Relaxed structures: amorphous Si85Sr15 oxide

A learned potential made each cell by melting and quenching, and set its density. DFT then relaxed only the atoms.

A cell of the glass (O52Si24Sr4), relaxed in r2SCAN:
80
Lattice="10.6718 0 0 0 10.6718 0 0 0 10.6718" pbc="T T T"
Sr 7.186 5.919 0.182
O 1.439 3.931 0.284
O 9.561 7.198 0.537
O 3.027 7.781 0.49
O 6.005 4.002 0.584
O 5.714 9.905 0.777
O 0.412 1.632 0.928
O 3.776 3.033 1.359
Si 2.431 3.906 1.583
O 5.949 1.671 1.684
Si 5.352 3.201 1.782
O 2.86 5.434 1.835
Sr 9.588 10.256 1.805
Si 2.587 7.028 1.869
O 1.028 7.345 1.995
Si 10.123 7.037 2.111
Si 6.035 0.099 2.156
Si 0.47 2.029 2.583
O 9.911 5.503 2.559
O 6.91 6.268 2.562
O 9.765 2.909 2.747
O 1.663 3.14 2.779
O 7.417 10.314 2.754
O 9.397 8.185 2.881
O 3.43 7.574 3.128
O 4.782 10.472 3.147
O 5.586 3.936 3.213
O 0.418 0.658 3.31
Si 9.577 4.278 3.573
Si 6.68 5.108 3.614
O 8.044 4.336 4.034
Sr 7.68 8.268 4.453
Si 3.079 7.705 4.713
Si 4.575 10.451 4.738
O 10.574 4.289 4.841
O 1.498 7.52 4.895
O 6.215 5.803 5.041
O 3.585 9.211 5.117
O 4.083 1.293 5.21
O 6.016 10.219 5.486
O 3.789 6.468 5.552
O 9.544 7.526 5.695
Si 5.016 5.53 6.086
Si 0.376 7.376 6.088
O 4.833 3.878 6.189
Si 4.645 2.247 6.405
Si 0.21 4.378 6.416
O 1.321 3.232 6.82
O 0.696 5.883 6.78
O 5.919 1.431 7.052
O 0.894 8.56 7.128
O 1.567 0.5 7.204
O 9.552 3.968 7.238
Si 6.166 10.34 7.19
O 5.306 8.86 7.269
O 7.775 9.878 7.393
O 3.568 2.203 7.646
O 5.419 6.181 7.554
Si 1.944 2.013 7.676
Si 0.981 9.888 8.006
Si 5.015 7.62 8.225
Si 8.788 9.459 8.596
O 10.158 10.313 8.567
O 3.472 7.47 8.655
O 9.227 7.9 8.711
Si 9.029 4.025 8.761
O 7.477 3.895 8.942
O 5.814 10.588 8.911
O 1.58 2.024 9.241
O 1.898 9.487 9.32
Sr 5.735 2.437 9.443
O 9.498 5.458 9.405
O 1.004 7.039 9.609
O 5.953 7.963 9.588
O 9.864 2.964 9.69
Si 10.078 6.912 9.686
Si 2.342 7.961 9.699
Si 6.324 9.534 10.033
O 7.971 9.708 10.027
Si 0.616 2.654 10.362

A cell of the glass (O52Si24Sr4), relaxed in r2SCAN:
80
Lattice="10.6718 0 0 0 10.6718 0 0 0 10.6718" pbc="T T T"
O 2.568 7.068 0.038
O 5.61 3.129 0.159
Sr 6.813 9.463 0.241
Si 1.249 7.937 0.442
Si 0.223 1.189 0.477
O 5.342 0.545 0.704
O 0.161 6.773 0.797
O 9.356 4.658 1.041
O 9.924 0.088 1.197
Si 5.1 2.027 1.225
O 6.808 5.279 1.168
O 0.794 2.326 1.459
O 3.496 2.2 1.565
O 5.337 8.404 1.685
O 1.626 8.673 1.776
Sr 3.551 10.068 1.957
Si 8.14 5.021 2.055
Si 2.127 2.45 2.439
O 8.436 9.102 2.539
O 5.907 2.255 2.614
Si 9.271 10.525 2.66
Sr 2.236 6.163 2.756
O 8.563 6.405 2.814
O 8.251 1.073 2.938
O 8.007 3.76 3.046
O 4.524 6.158 3.02
Si 5.164 7.591 3.074
O 2.07 1.012 3.288
O 2.078 3.78 3.279
Si 7.307 2.332 3.394
Si 8.123 7.793 3.534
O 10.436 10.419 3.739
O 6.583 7.697 3.903
O 4.177 8.615 3.986
Si 1.201 0.161 4.363
O 8.952 8.059 4.895
O 2.008 9.546 4.851
O 7.073 2.218 4.971
O 2.488 6.883 5.122
Si 3.085 8.347 5.191
O 4.408 2.546 5.413
O 0.892 1.141 5.61
Sr 2.861 4.249 5.624
Si 5.83 2.416 6.025
Si 8.88 8.839 6.305
O 7.564 9.781 6.445
O 10.177 9.761 6.47
O 3.789 8.76 6.64
Si 0.129 0.524 6.879
O 6.214 3.737 6.93
O 5.996 1.151 7.068
O 8.35 5.208 7.335
O 9.627 1.51 7.353
O 1.337 3.663 7.37
O 8.826 7.787 7.52
Si 6.785 10.573 7.617
O 0.196 6.072 7.683
O 1.169 0.195 8.048
Si 7.264 4.229 8.026
Si 9.311 6.33 7.994
Si 4.276 8.856 8.159
Si 1.178 4.886 8.314
O 5.757 9.544 8.368
O 2.671 5.572 8.531
O 7.833 0.346 8.842
Si 8.864 1.657 8.759
O 8.017 3 8.769
O 4.468 7.419 8.87
O 3.257 9.713 9.104
O 6.517 5.023 9.214
Si 1.711 10.115 9.331
Si 3.53 6.346 9.647
O 9.104 6.277 9.612
O 0.548 4.674 9.836
O 0.843 8.807 9.782
O 9.932 1.699 9.959
O 1.581 0.465 10.588
O 4.418 5.417 10.607
Si 10.137 5.56 10.64
Si 5.86 4.708 10.654

A cell of the glass (O52Si24Sr4), relaxed in r2SCAN:
80
Lattice="10.6718 0 0 0 10.6718 0 0 0 10.6718" pbc="T T T"
O 0.032 8.802 0.005
O 0.191 5.88 0.261
O 5.265 7.459 0.389
O 2.02 3.93 0.546
O 3.203 9.115 0.5
O 9.494 3.579 0.633
Si 5.528 5.9 0.643
Si 9.528 5.261 0.729
O 7.244 2.127 0.783
O 3.01 1.2 0.864
O 4.242 5.025 1.013
Si 0.182 9.181 1.544
Si 2.972 10.409 1.452
Si 2.719 4.904 1.567
Sr 0.803 2.094 1.701
O 6.497 5.776 1.905
O 2.328 6.446 1.923
O 7.867 8.062 1.899
O 9.599 10.104 1.944
O 1.408 10.175 1.894
O 7.146 10.597 2.247
O 9.048 5.653 2.256
Si 7.153 1.573 2.357
Si 7.748 6.572 2.549
O 0.204 7.884 2.521
Si 8.247 9.491 2.583
O 5.562 1.853 2.723
O 3.977 10.299 2.714
O 2.814 4.097 2.988
Si 1.414 7.035 3.134
O 8.258 2.167 3.302
Si 4.676 0.797 3.593
O 1.123 5.728 4.099
O 7.494 6.768 4.137
O 2.258 8.043 4.097
O 8.576 9.155 4.144
O 0.902 2.035 4.221
O 3.56 1.59 4.43
Si 2.515 4.866 4.382
O 5.725 0.006 4.552
O 3.697 5.953 4.689
Si 2.203 2.148 5.134
Si 8.04 7.963 5.112
Si 3.296 7.448 5.191
Sr 9.488 2.846 5.267
O 4.46 8.508 5.371
O 2.39 3.756 5.513
Si 5.611 9.582 5.711
O 6.899 8.677 5.996
O 9.072 7.279 6.118
O 2.149 1.475 6.609
O 2.626 7.158 6.647
O 5.318 10.468 7.021
O 9.671 1.749 7.267
O 10.142 5.306 7.536
Si 9.078 6.466 7.542
O 2.954 9.54 7.738
O 7.581 5.787 7.873
Si 2.504 8.029 7.985
Si 2.391 1.926 8.149
Si 4.284 10.335 8.218
O 10.171 10.07 8.448
Si 10.202 1.025 8.544
O 2.845 3.392 8.5
O 1.006 7.872 8.479
O 3.745 1.087 8.702
O 9.187 7.641 8.695
O 1.072 1.443 8.983
Sr 1.32 5.146 9.006
Si 10.376 8.63 9.108
O 3.44 7.393 9.173
O 7.742 3.439 9.263
Si 7.41 5.036 9.283
O 5.026 9.509 9.398
O 9.341 1.387 9.931
O 5.899 5.149 9.903
Si 4.247 8.359 10.232
Sr 4.348 2.815 10.436
O 8.285 5.717 10.443
Si 8.453 2.608 10.476

A cell of the glass (O53Si24Sr5), relaxed in r2SCAN:
82
Lattice="10.7825 0 0 0 10.7825 0 0 0 10.7825" pbc="T T T"
O 1.858 4.291 0.329
O 2.095 9.361 0.329
O 9.114 1.924 0.585
O 8.207 7.485 0.568
O 5.77 6.508 0.661
Si 4.85 5.201 0.904
O 1.374 6.863 0.911
Si 1.225 8.42 1.317
O 10.421 8.735 1.274
Si 1.996 5.478 1.442
O 3.57 5.757 1.696
O 5.448 3.959 1.756
Si 8.996 2.735 1.921
Si 9.045 8.007 1.861
O 9.084 4.351 2.03
O 7.432 2.414 2.589
O 4.339 9.932 2.618
O 9.51 6.688 2.732
O 1.767 8.772 2.81
O 8.276 9.058 2.769
Sr 6.562 10.638 2.819
O 1.381 5.054 2.857
O 10.116 2.178 3.037
Si 6.407 3.623 3.019
O 7.119 4.998 3.398
Si 8.757 5.332 3.426
Si 3.171 9.347 3.488
O 5.572 3.072 4.342
O 3.705 7.983 4.254
Si 10.389 2.93 4.436
O 9.482 4.268 4.524
Si 1.663 5.002 4.455
O 2.594 10.441 4.599
O 3.295 5.315 4.744
O 1.137 3.437 4.828
O 8.382 6.432 4.822
Sr 10.393 8.066 4.966
O 7.298 1.384 5.235
Si 4.016 6.736 5.173
O 0.818 5.993 5.342
O 4.775 0.784 5.372
O 5.632 6.533 5.427
Si 5.814 1.992 5.527
O 9.895 1.884 5.621
Si 3.362 0.164 5.934
Si 7.222 6.564 5.902
Si 8.597 1.122 6.19
O 8.68 10.286 6.281
O 1.183 8.577 6.604
O 3.478 7.04 6.7
O 7.669 7.922 6.688
O 3.642 9.635 6.826
O 2.709 1.306 6.896
O 7.188 5.32 6.985
O 5.78 2.517 7.087
Si 2.617 8.387 7.18
Sr 0.325 4.501 7.379
Si 7.914 9.337 7.462
O 8.23 1.718 7.684
O 6.358 9.864 7.746
Sr 4.728 5.189 7.821
O 0.557 2.182 8.285
Si 1.996 1.536 8.367
Si 6.818 2.215 8.37
O 2.471 4.738 8.476
Si 7.777 5.14 8.539
O 9.31 5.119 8.673
O 2.723 8.307 8.819
O 8.773 9.453 8.762
O 6.977 3.714 8.99
O 1.795 0.048 9.059
O 6.933 6.395 9.233
Si 5.844 10.186 9.257
O 6.351 1.017 9.397
O 2.956 2.38 9.427
O 4.274 10.281 9.642
Sr 9.985 0.551 9.687
Si 2.765 9.675 9.68
Si 2.803 3.962 9.823
O 6.319 8.909 10.213
O 4.326 4.546 10.261
Si 6.835 7.374 10.551

A cell of the glass (O52Si24Sr4), relaxed in r2SCAN:
80
Lattice="10.6718 0 0 0 10.6718 0 0 0 10.6718" pbc="T T T"
Si 5.149 8.611 0.421
O 4.7 7.097 0.835
O 5.475 4.388 0.931
O 0.92 1.766 0.976
Sr 1.159 4.072 0.977
Si 1.72 0.422 1.124
Si 6.42 3.071 1.123
O 3.317 0.746 1.329
O 8.66 6.484 1.32
O 5.671 1.736 1.685
Si 4.903 5.722 1.746
O 5.31 9.676 1.668
Si 4.691 0.49 2.096
O 7.644 3.405 2.14
O 3.361 5.247 2.25
O 1.342 10.064 2.323
O 9.824 8.537 2.42
Si 9.431 7 2.638
O 10.643 5.87 2.794
O 5.782 6.055 3.003
Si 0.304 9.334 3.312
Si 8.102 3.101 3.639
O 4.458 0.498 3.712
O 8.167 1.51 3.916
O 9.599 3.723 3.903
O 1.618 4.244 3.92
Si 3.142 4.983 3.872
Si 0.112 4.829 4.028
O 8.625 6.845 4.1
O 10.229 10.577 4.083
O 4.288 3.873 4.288
O 0.861 8.28 4.321
O 6.993 3.663 4.673
Sr 5.486 7.424 4.768
Si 9.058 0.594 4.88
O 3.257 6.197 4.862
O 3.832 8.999 5.174
Si 4.001 10.559 5.153
Si 5.528 3.899 5.306
O 10.543 5.618 5.45
Si 9.261 6.642 5.595
O 8.139 10.151 5.664
O 2.641 0.627 5.81
O 9.662 1.545 6.087
O 5.188 0.266 6.242
O 5.755 5.273 6.212
Sr 1.961 7.733 6.227
O 9.56 8.05 6.309
O 5.18 2.852 6.455
O 8.237 5.869 6.574
Si 8.692 9.271 6.915
Si 5.147 1.489 7.283
Si 2.404 0.704 7.419
Si 6.916 5.358 7.365
Si 10.011 1.096 7.608
O 0.947 1.427 7.797
O 7.444 8.742 7.778
O 9.697 10.2 7.803
O 7.346 3.959 8.034
Sr 0.038 4.243 8.035
O 0.591 6.522 7.957
O 2.418 9.849 7.999
O 3.692 1.475 8.067
O 6.468 1.466 8.224
O 6.395 6.462 8.422
O 9.077 2.054 8.565
Si 7.508 2.554 8.845
Si 7.249 7.719 9.044
Si 1.308 6.485 9.393
O 2.404 7.686 9.395
O 8.676 7.16 9.466
Si 2.626 9.265 9.539
O 1.856 4.984 9.59
O 4.157 9.351 10.042
O 9.588 4.698 10.125
O 6.54 8.461 10.267
O 7.137 2.715 10.381
O 1.647 10.144 10.439
Si 9.441 6.22 10.559
O 0.292 6.829 10.666

A cell of the glass (O52Si24Sr4), relaxed in r2SCAN:
80
Lattice="10.6718 0 0 0 10.6718 0 0 0 10.6718" pbc="T T T"
Si 8.319 3.832 0.177
Sr 9.771 8.283 0.245
Si 4.127 0.83 0.423
O 3.423 10.04 0.588
O 3.111 2.072 0.682
O 7.544 0.086 0.839
O 0.788 2.994 0.877
O 1.826 5.314 0.876
Si 3.339 5.806 0.857
O 3.518 7.403 1.054
Si 0.346 4.661 1.179
Si 4.048 8.843 1.506
O 5.673 9.03 1.454
O 5.228 0.959 1.6
O 8.074 3.842 1.791
O 10.29 6.176 1.801
Si 6.366 10.469 1.877
O 4.154 4.936 1.982
O 9.962 9.246 2.49
O 0.452 4.281 2.885
O 3.617 9.048 3.046
Sr 2.51 2.842 3.091
Si 7.854 4.24 3.323
Si 10.395 5.685 3.35
O 6.421 4.957 3.541
Si 4.787 5.106 3.492
O 6.613 10.47 3.488
O 8.937 5.284 3.943
O 4.37 6.606 3.901
Si 9.588 9.494 3.979
O 7.891 2.865 4.229
Si 4.014 8.117 4.315
O 9.228 0.415 4.428
O 0.601 6.52 4.413
O 8.195 8.635 4.373
O 4.238 3.975 4.455
Si 6.829 9.408 4.748
O 1.962 1.671 4.957
O 5.398 8.662 4.961
Si 8.868 1.834 5.084
O 0.091 9.014 5.059
O 2.67 8.115 5.21
Si 1.081 7.781 5.345
O 10.185 2.67 5.478
Si 0.961 2.153 6.044
Sr 6.034 3.631 6.213
O 7.148 9.954 6.248
O 7.983 1.704 6.466
O 1.489 3.545 6.826
O 0.979 7.261 6.897
O 5.615 1.108 7.13
Si 7.149 0.532 7.24
O 0.616 1.048 7.209
O 7.621 4.862 7.525
O 3.403 5.216 7.598
O 3.088 0.281 7.697
O 3.95 2.772 7.737
Si 2.697 3.794 7.862
Si 4.32 1.219 8.072
Sr 10.05 5.493 8.073
Si 1.538 0.245 8.255
O 5.688 6.387 8.449
Si 1.575 7.797 8.37
O 1.214 9.372 8.43
O 3.214 7.598 8.498
Si 4.105 6.25 8.672
O 7.494 0.367 8.779
Si 7.202 5.766 8.804
O 8.321 6.846 9.149
O 2.038 3.601 9.33
O 0.746 6.984 9.434
O 4.74 1.019 9.615
O 1.531 1.057 9.658
O 7.163 4.688 10.104
O 3.975 5.498 10.094
O 9.715 10.551 10.077
Si 8.375 0.66 10.179
O 8.359 2.304 10.326
Si 1.777 2.434 10.437
O 9.806 4.538 10.645
